Relaxed surfaces of ZrTaSPSi2 (P21/m)

Miller indices refer to the conventional cell with roughly a = 6.5 Å, b = 3.5 Å, c = 8.7 Å, beta = 90.3°. A slab's termination, or an adsorbate's site, needn't be the most stable one. Unless it was free, the lattice is the bulk crystal's, which may come from another functional.

A (102) slab (6 P, 6 S, 12 Si, 6 Ta and 6 Zr atoms), relaxed in r2SCAN:
36
Lattice="3.4648 0 0 0 15.4837 0 0 0 26.0704" pbc="T T F"
S 2.598 2.597 8.063
Si 0.865 14.17 8.305
P 2.598 6.44 8.469
Si 2.598 9.901 8.55
Zr 0.865 4.292 8.95
Ta 2.598 12.484 9.367
Ta 0.865 7.927 9.601
Zr 2.598 0.365 9.676
Si 0.865 10.608 10.041
P 0.865 13.948 10.715
S 0.865 2.152 10.807
Si 2.598 4.3 11.086
Si 0.865 5.835 11.258
S 2.598 8.009 11.586
P 2.598 11.699 11.875
Si 2.598 15.034 12.311
Ta 2.598 2.212 12.749
Zr 0.865 9.752 12.671
Ta 0.865 13.253 13.314
Zr 2.598 5.712 13.391
Si 0.865 0.431 13.752
P 0.865 3.765 14.188
S 0.865 7.455 14.477
Si 2.598 9.629 14.804
Si 0.865 11.164 14.977
P 2.598 1.517 15.347
S 2.598 13.313 15.256
Si 2.598 4.857 16.022
Zr 0.865 15.099 16.387
Ta 2.598 7.538 16.462
Ta 0.865 2.981 16.695
Zr 2.598 11.173 17.113
Si 0.865 5.564 17.513
P 0.865 9.024 17.593
Si 2.598 1.294 17.758
S 0.865 12.868 17.999

A (111) slab (8 P, 8 S, 16 Si, 8 Ta and 8 Zr atoms), relaxed in r2SCAN:
48
Lattice="7.2986 0 0 1.7047 9.2483 0 0 0 27.0711" pbc="T T F"
Si 6.472 2.708 7.995
Si 7.259 7.342 8.085
P 0.737 1.141 8.591
Zr 5.714 5.183 8.748
Ta 5.412 0.549 9.112
S 3.136 5.127 9.088
S 5.238 8.195 9.111
Zr 2.395 7.98 9.729
Ta 1.339 3.357 9.804
Si 7.919 5.957 9.954
Si 3.553 1.942 10.201
P 5.932 2.922 10.24
Si 1.416 1.029 10.941
Si 5.939 6.335 11.15
P 6.285 0.076 11.348
Zr 4.102 4.31 11.549
Ta 5.324 8.88 11.68
S 3.433 7.066 12.014
S 1.521 4.234 12.131
Ta 7.033 2.37 12.553
Zr 8.116 6.972 12.633
P 4.339 1.909 12.912
Si 6.317 4.931 12.975
Si 1.941 0.931 13.275
Si 7.002 0.063 13.796
Si 4.331 5.312 14.096
P 6.309 8.334 14.159
Zr 2.532 3.271 14.438
Ta 3.615 7.873 14.518
S 1.829 6.009 14.94
S 7.215 3.177 15.057
Ta 5.324 1.363 15.391
Zr 6.546 5.933 15.522
P 2.659 0.919 15.724
Si 4.709 3.908 15.921
Si 1.934 9.214 16.131
P 4.716 7.321 16.831
Si 7.095 8.301 16.87
Si 2.729 4.286 17.117
Zr 0.954 2.263 17.342
Ta 2.011 6.886 17.267
Ta 3.532 0.446 17.959
S 5.41 2.048 17.96
S 7.512 5.116 17.983
Zr 4.934 5.06 18.323
P 2.613 9.102 18.481
Si 3.389 2.902 18.986
Si 4.176 7.535 19.076

A (10-1) slab (4 P, 4 S, 8 Si, 4 Ta and 4 Zr atoms), relaxed in r2SCAN:
24
Lattice="3.4648 0 0 0 10.8892 0 0 0 24.675" pbc="T T F"
S 2.599 5.019 7.329
Ta 0.866 6.767 7.869
P 0.866 9.198 8.563
Si 2.599 1.643 8.736
Zr 0.866 3.827 9.106
Si 2.599 7.774 9.441
Si 0.866 1.489 10.3
Si 0.866 6.242 10.302
Zr 2.599 10.256 10.395
P 2.599 4.558 11.121
Ta 2.599 7.186 12.068
S 0.866 9.107 12.16
S 2.599 1.182 12.515
Ta 0.866 3.103 12.607
P 0.866 5.731 13.554
Zr 0.866 0.033 14.28
Si 2.599 4.047 14.373
Si 2.599 8.8 14.375
Si 0.866 2.515 15.234
Zr 2.599 6.462 15.569
Si 0.866 8.646 15.939
P 2.599 1.092 16.112
Ta 2.599 3.522 16.806
S 0.866 5.27 17.346

A (21-2) slab (10 P, 10 S, 20 Si, 10 Ta and 10 Zr atoms), relaxed in r2SCAN:
60
Lattice="9.449 0 0 4.4135 9.9547 0 0 0 25.8643" pbc="T T F"
S 4.556 4.408 7.544
Zr 7.298 4.511 7.951
P 9.494 2.906 8.349
Si 8.996 6.52 8.333
Si 6.773 7.097 8.579
Si 6.794 1.937 8.672
Ta 2.657 3.278 8.744
Si 4.551 1.447 8.941
P 1.986 0.75 9.413
Ta 8.79 0.646 9.487
S 11.408 5.527 9.453
Zr 4.726 5.621 9.804
Zr 8.476 8.905 9.833
S 11.151 9.111 10.069
P 6.798 3.885 10.421
Ta 9.47 4.242 10.616
Si 4.219 8.247 10.561
Si 4.298 3.102 10.726
Si 6.411 7.48 10.844
Si 1.994 2.498 11.086
Ta 6.183 1.376 11.251
S 8.949 6.648 11.479
P 8.856 1.78 11.573
Zr 11.627 6.76 11.787
Zr 1.481 0.034 11.957
S 4.14 0.116 12.273
P 4.255 5.005 12.425
Ta 6.922 5.427 12.649
Si 11.167 4.22 12.745
Si 3.845 8.533 12.936
Si 11.129 9.308 12.928
Si 8.842 3.666 13.119
Ta 3.638 2.459 13.216
P 6.305 2.881 13.439
S 6.421 7.769 13.591
Zr 9.08 7.852 13.907
Zr 8.382 1.126 14.077
P 11.154 6.105 14.291
S 1.612 1.238 14.386
Ta 4.378 6.51 14.613
Si 8.566 5.387 14.779
Si 4.15 0.406 15.02
Si 6.263 4.784 15.139
Ta 10.539 3.643 15.248
Si 10.755 9.594 15.303
P 3.763 4.001 15.443
S 13.272 8.73 15.796
Zr 6.498 8.935 16.032
Zr 5.835 2.265 16.06
S 8.601 2.359 16.412
Ta 11.219 7.24 16.377
P 8.574 7.136 16.451
Si 6.009 6.439 16.924
Ta 7.904 4.607 17.12
Si 3.767 5.949 17.192
Si 3.788 0.789 17.285
Si 1.564 1.366 17.532
P 10.515 4.98 17.515
Zr 3.263 3.374 17.913
S 6.005 3.478 18.32

A (011) slab (8 P, 8 S, 16 Si, 8 Ta and 8 Zr atoms), relaxed in r2SCAN:
48
Lattice="6.4238 0 0 0.0681 9.4039 0 0 0 27.2691" pbc="T T F"
S 5.596 4.379 7.66
P 3.948 0.026 7.863
Si 2.346 6.1 8.022
Si 0.921 1.187 8.122
Zr 4.934 7.054 8.57
Ta 4.739 2.27 8.782
Zr 1.307 3.712 9.059
Ta 1.925 8.435 9.225
Si 3.812 4.743 9.29
Si 5.733 0.018 9.463
P 2.573 1.478 9.961
S 0.67 6.324 10.017
S 5.803 3.187 10.822
P 3.903 8.067 10.843
Si 2.544 4.729 11.295
Si 0.85 9.387 11.399
Zr 4.997 5.757 11.744
Ta 4.703 1.022 11.795
Zr 1.449 2.399 12.304
Ta 1.807 7.114 12.298
Si 3.908 3.43 12.674
Si 5.709 8.14 12.718
P 2.618 0.105 13.231
S 0.667 4.992 13.282
S 5.825 1.858 13.987
P 3.874 6.746 14.038
Si 2.584 3.421 14.595
Si 0.851 8.115 14.551
Zr 5.043 4.451 14.965
Ta 4.753 9.14 14.971
Zr 1.495 1.094 15.526
Ta 1.789 5.829 15.474
Si 5.71 6.867 15.87
Si 3.948 2.122 15.974
S 0.689 3.664 16.448
P 2.657 8.188 16.427
S 5.822 0.527 17.252
P 3.919 5.372 17.308
Si 0.759 6.833 17.807
Si 2.68 2.108 17.98
Ta 4.635 7.82 18.044
Zr 5.185 3.138 18.21
Ta 1.753 4.58 18.487
Zr 1.626 9.2 18.699
Si 5.571 5.664 19.147
Si 4.145 0.751 19.247
P 2.544 6.825 19.406
S 0.896 2.472 19.609

A (10-2) slab (6 P, 6 S, 12 Si, 6 Ta and 6 Zr atoms), relaxed in r2SCAN:
36
Lattice="3.4648 0 0 0 15.5963 0 0 0 25.443" pbc="T T F"
Si 0.866 8.318 7.012
P 2.599 7.079 7.95
S 2.599 3.574 7.955
Si 2.599 15.337 8.365
Ta 0.866 5.255 8.832
S 0.866 11.01 8.754
Zr 0.866 1.83 9.277
Ta 2.599 9.203 9.284
Si 0.866 14.773 9.81
Zr 2.599 12.558 9.942
P 0.866 7.521 10.353
Si 2.599 5.6 10.735
Si 0.866 3.934 11.047
P 2.599 2.06 11.372
Si 2.599 10.459 11.923
S 2.599 14.127 11.892
Ta 0.866 0.362 12.439
Zr 2.599 7.714 12.382
Ta 2.599 4.232 13.004
Zr 0.866 12.476 13.061
Si 0.866 9.732 13.52
S 0.866 6.063 13.551
P 0.866 2.534 14.071
Si 2.599 0.66 14.396
Si 0.866 14.59 14.708
P 2.599 12.669 15.089
Zr 0.866 7.633 15.501
Si 2.599 5.417 15.633
Zr 2.599 2.764 16.166
Ta 0.866 10.987 16.159
Ta 2.599 14.936 16.611
S 2.599 9.181 16.689
Si 0.866 4.854 17.078
S 0.866 1.02 17.488
P 0.866 13.111 17.493
Si 2.599 11.872 18.431

A (310) slab (12 P, 12 S, 24 Si, 12 Ta and 12 Zr atoms), relaxed in r2SCAN:
72
Lattice="8.7426 0 0 -0.0501 12.219 0 0 0 25.8284" pbc="T T F"
S 6.965 1.107 7.072
Si 0.225 1.676 7.727
Si 4.811 10.681 7.998
Si 4.039 8.479 8.085
Ta 7.545 11.209 8.184
P 1.151 10.319 8.341
Zr 2.501 0.275 8.36
P 7.6 8.54 8.546
Zr 5.76 6.477 8.701
Si 8.411 5.913 8.928
S 3.089 5.917 9.157
Si 0.277 3.657 9.343
S 5.733 3.854 9.309
Ta 1.48 7.952 9.256
Ta 7.249 1.758 9.659
Si 4.641 1.313 9.871
Zr 2.874 3.42 10.044
Si 3.968 11.316 10.148
P 1.051 1.315 10.302
Zr 5.772 9.349 10.345
P 7.462 11.504 10.504
Si 8.351 8.868 10.846
Ta 1.299 10.926 10.931
S 3.043 8.908 10.96
Ta 7.295 4.625 11.237
Si 0.295 6.576 11.196
S 5.684 6.756 11.19
Zr 2.952 6.316 11.797
P 1.112 4.23 11.945
Si 4.723 4.243 11.882
Si 3.976 2.057 12.024
Zr 5.761 0.051 12.209
P 7.574 2.124 12.229
S 2.971 11.788 12.791
Si 8.359 11.901 12.778
Ta 1.399 1.684 12.853
Ta 7.293 7.588 12.976
S 5.671 9.703 13.037
Si 0.283 9.59 13.051
P 1.118 7.147 13.599
Zr 2.931 9.22 13.619
Si 4.717 7.215 13.804
Si 3.97 5.029 13.946
P 7.58 5.041 13.884
Zr 5.74 2.955 14.032
S 3.009 2.515 14.639
Si 8.397 2.695 14.632
Ta 1.398 4.646 14.592
S 5.649 0.364 14.868
Ta 7.343 10.564 14.897
Si 0.342 0.404 14.982
P 1.181 9.987 15.325
P 7.642 7.957 15.526
Zr 2.871 12.142 15.484
Si 4.675 10.175 15.681
Zr 5.819 5.852 15.785
Si 4.052 7.959 15.957
Ta 1.444 7.513 16.17
S 2.96 5.418 16.52
Si 8.415 5.615 16.485
Ta 7.213 1.319 16.573
S 5.603 3.354 16.671
Si 0.281 3.359 16.901
Zr 2.933 2.795 17.127
P 1.092 0.732 17.282
Zr 6.192 8.997 17.468
P 7.491 11.172 17.487
Ta 1.098 10.281 17.645
Si 4.654 0.793 17.743
Si 3.831 10.81 17.83
Si 8.468 7.596 18.101
S 1.728 8.165 18.757

A (210) slab (10 P, 10 S, 20 Si, 10 Ta and 10 Zr atoms), relaxed in r2SCAN:
60
Lattice="8.7426 0 0 -0.0501 9.4489 0 0 0 25.3887" pbc="T T F"
Si 3.951 9.235 7.526
Si 4.71 1.951 7.84
S 5.818 4.595 7.814
Zr 5.779 7.259 7.752
Si 0.235 4.469 7.937
Si 8.435 6.75 7.933
Ta 7.345 2.519 7.976
P 7.573 9.331 7.996
S 3.072 6.702 8.121
P 1.16 1.898 8.168
Zr 2.899 4.043 8.436
Ta 1.427 8.711 8.594
Zr 5.791 0.342 9.902
Ta 7.282 5.094 9.939
Si 4.019 2.333 10.086
Si 0.281 7 10.282
S 5.686 7.137 10.266
P 7.544 2.411 10.371
P 1.12 4.503 10.419
Si 4.727 4.517 10.394
S 2.995 9.256 10.443
Si 8.332 9.312 10.356
Ta 1.381 1.837 10.79
Zr 2.922 6.571 10.765
Ta 7.289 7.624 12.217
Zr 5.79 2.875 12.279
Si 0.33 0.108 12.646
S 5.708 0.213 12.601
Si 3.987 4.893 12.567
P 7.586 4.951 12.608
Si 8.413 2.433 12.743
S 3.034 2.328 12.788
P 1.107 7.039 12.781
Si 4.705 7.097 12.822
Zr 2.903 9.115 13.109
Ta 1.404 4.366 13.172
Ta 7.362 0.704 14.598
Zr 5.771 5.419 14.624
S 5.698 2.734 14.945
P 1.198 0.13 15.018
Si 0.36 2.678 15.032
Si 3.966 7.473 14.994
P 7.572 7.487 14.969
S 3.007 4.853 15.122
Si 8.411 4.99 15.107
Si 4.723 0.208 15.303
Ta 1.411 6.896 15.45
Zr 2.951 2.199 15.487
Ta 7.266 3.279 16.795
Zr 5.794 7.947 16.953
P 7.582 0.643 17.221
S 5.621 5.288 17.268
Ta 1.398 0.022 17.412
P 1.12 2.659 17.393
Si 4.032 0.589 17.548
Si 0.258 5.239 17.456
Si 8.457 7.521 17.452
Zr 2.913 4.731 17.637
S 2.875 7.395 17.575
Si 4.741 2.755 17.863

A (10-3) slab (8 P, 8 S, 16 Si, 8 Ta and 8 Zr atoms), relaxed in r2SCAN:
48
Lattice="3.4648 0 0 0 21.2237 0 0 0 24.2006" pbc="T T F"
S 0.866 6.086 6.846
Si 2.599 10.843 7.31
Ta 2.599 4.547 7.671
S 2.599 14.731 7.673
Si 2.599 0.58 8.014
P 0.866 2.607 8.087
Si 0.866 20.04 8.093
P 2.599 18.39 8.232
Zr 2.599 7.661 8.313
Si 0.866 9.91 8.546
Zr 0.866 12.68 8.63
Ta 0.866 16.233 8.828
Si 2.599 5.398 10.006
Zr 2.599 2.473 10.161
Ta 2.599 20.12 10.229
S 2.599 8.939 10.523
P 2.599 12.471 10.729
Si 0.866 14.423 10.725
Si 2.599 16.123 10.734
P 0.866 18.103 10.754
S 0.866 0.646 11.178
Si 0.866 4.406 11.287
Zr 0.866 7.124 11.381
Ta 0.866 10.59 11.472
Ta 2.599 14.297 12.729
Zr 2.599 17.763 12.819
Si 2.599 20.481 12.914
S 2.599 3.017 13.023
P 2.599 6.784 13.446
Si 0.866 8.764 13.466
Si 2.599 10.464 13.476
P 0.866 12.416 13.472
S 0.866 15.948 13.678
Zr 0.866 1.19 14.04
Ta 0.866 4.767 13.972
Si 0.866 19.489 14.194
Ta 2.599 8.654 15.373
Zr 2.599 12.207 15.57
Si 2.599 14.977 15.655
Zr 0.866 17.226 15.888
P 0.866 6.497 15.969
P 2.599 1.056 16.114
Si 2.599 4.847 16.107
Si 0.866 3.083 16.186
S 0.866 10.156 16.528
Ta 0.866 20.34 16.529
Si 0.866 14.044 16.891
S 2.599 18.801 17.355

A (11-3) slab (10 P, 10 S, 20 Si, 10 Ta and 10 Zr atoms), relaxed in r2SCAN:
60
Lattice="7.2986 0 0 2.4242 12.6774 0 0 0 24.5569" pbc="T T F"
S 5.193 8.293 6.643
Si 3.003 4.725 7.564
P 8.689 9.584 7.639
Si 4.677 11.753 7.59
Si 8.283 5.826 7.924
Zr 3.171 7.536 8.029
Zr 0.971 3.068 8.145
Si 2.334 11.706 8.055
S 5.551 3.3 8.231
Ta 6.138 9.704 8.228
Ta 5.35 0.851 8.384
P 2.751 1.106 8.568
Si 0.267 0.972 9.74
P 6.979 11.607 9.819
S 4.178 9.201 9.877
Zr 6.559 5.195 10.046
Si 1.409 6.867 9.978
Si 6.701 8.005 10.109
Ta 3.756 3.128 10.172
S 3.873 5.707 10.21
Zr 8.877 9.702 10.27
Ta 4.407 11.765 10.282
P 1.091 3.263 10.711
Si 5.407 1.148 10.849
P 2.941 1.111 11.817
Si 5.93 3.276 11.788
Zr 4.872 7.462 12.06
S 2.542 11.387 12.109
Ta 2.074 5.327 12.153
Si 7.033 9.059 12.174
Ta 0.291 1.298 12.404
S 2.246 7.915 12.448
Si 5.055 10.244 12.383
Zr 7.215 11.84 12.497
P 6.722 5.514 12.74
Si 3.733 3.349 12.769
Si 4.256 5.477 13.708
P 1.274 3.362 13.846
S 5.79 0.918 14.347
Ta 7.68 7.538 14.275
Zr 3.21 9.6 14.287
Ta 5.907 3.498 14.385
Si 5.387 11.298 14.448
Zr 3.104 1.43 14.511
Si 3.38 12.435 14.579
P 5.108 7.695 14.737
S 7.909 10.102 14.68
Si 2.097 5.653 14.817
P 6.912 5.519 15.989
Ta 4.313 5.774 16.173
S 4.111 3.325 16.326
Ta 5.949 9.599 16.328
Zr 1.393 3.557 16.412
Si 2.454 7.597 16.502
Zr 8.916 11.767 16.528
Si 1.38 0.8 16.633
P 3.398 9.718 16.918
Si 6.66 1.9 16.993
Si 7.411 7.549 16.966
S 6.894 11.01 17.913

A (21-1) slab (10 P, 10 S, 20 Si, 10 Ta and 10 Zr atoms), relaxed in r2SCAN with the first 20 atoms held:
60
Lattice="9.4041 0 0 2.5065 9.1105 0 0 0 25.8649" pbc="T T F"
S 8.196 3.224 11.045
Si 6.643 0.976 11.536
Si 7.867 8.16 11.552
S 6.314 5.913 12.042
Zr 5.569 3.354 12.391
P 3.296 1.853 12.535
Ta 0.922 3.132 12.583
Si 3.166 4.51 12.58
P 0.58 0.457 12.823
Si 3.217 6.911 12.779
Ta 5.461 8.288 12.775
Zr 10.218 8.066 12.968
S 9.473 5.508 13.316
Si 6.637 1.334 13.823
Si 7.92 3.261 13.807
S 7.59 8.197 14.313
Zr 6.846 5.639 14.662
P 4.573 4.137 14.806
Ta 2.198 5.417 14.854
Si 4.442 6.794 14.851
S 3.721 1.433 7.531
Zr 5.454 7.961 7.94
Si 3.011 9.075 7.934
P 3.311 6.251 7.989
Si 0.673 2.269 8.192
Ta 2.92 3.644 8.413
P 9.978 4.951 8.446
Ta 10.454 7.587 8.45
Zr 7.742 3.437 8.607
S 7.042 0.871 8.724
Si 6.621 5.826 8.927
Si 7.904 7.76 9.152
S 5.064 3.682 9.689
Zr 4.338 1.078 10.044
Si 1.891 2.206 10.315
P 4.516 8.679 10.253
Ta 9.057 0.838 10.37
Ta 4.188 5.998 10.507
Si 1.889 4.616 10.552
P 11.241 7.261 10.688
Zr 8.895 5.781 10.766
Ta 4.221 1.458 15.025
Si 1.994 0.098 15.08
P 1.85 2.728 15.113
Zr 8.953 1.239 15.318
S 10.716 7.771 15.62
Si 7.928 3.645 16.2
Si 9.237 5.569 16.216
S 6.275 1.383 16.646
Zr 8.092 7.939 16.878
Ta 5.434 3.768 16.999
P 5.761 6.46 16.974
Ta 3.384 7.797 17.024
Si 3.19 0.013 17.215
P 3.143 4.973 17.239
Si 3.408 2.347 17.496
Zr 10.323 3.5 17.532
S 9.54 0.942 17.838
Si 9.315 6.037 18.525
Si 2.214 6.221 18.889

A (101) slab (4 P, 4 S, 8 Si, 4 Ta and 4 Zr atoms), relaxed in r2SCAN with the first 10 atoms held:
24
Lattice="3.4648 0 0 0 10.8085 0 0 0 25.1684" pbc="T T F"
P 2.599 7.668 10.629
Zr 0.866 5.564 10.74
S 0.866 2.778 11.726
Si 2.599 10.601 12.229
Ta 0.866 8.633 12.473
Si 2.599 4.718 12.696
Si 0.866 6.09 13.386
Ta 2.599 2.175 13.609
Si 0.866 0.207 13.853
S 2.599 8.03 14.355
Si 2.599 10.802 6.472
Si 0.866 0.727 7.955
Si 0.866 7.531 8.723
Ta 2.599 9.554 8.724
S 2.599 4.215 9.334
Zr 2.599 1.63 10.089
P 0.866 10.399 10.387
P 0.866 3.385 15.189
Zr 2.599 5.468 15.45
Zr 0.866 8.743 16.04
Ta 0.866 1.055 16.22
Si 2.599 3.016 16.801
S 0.866 6.513 17.129
P 2.599 10.314 17.175
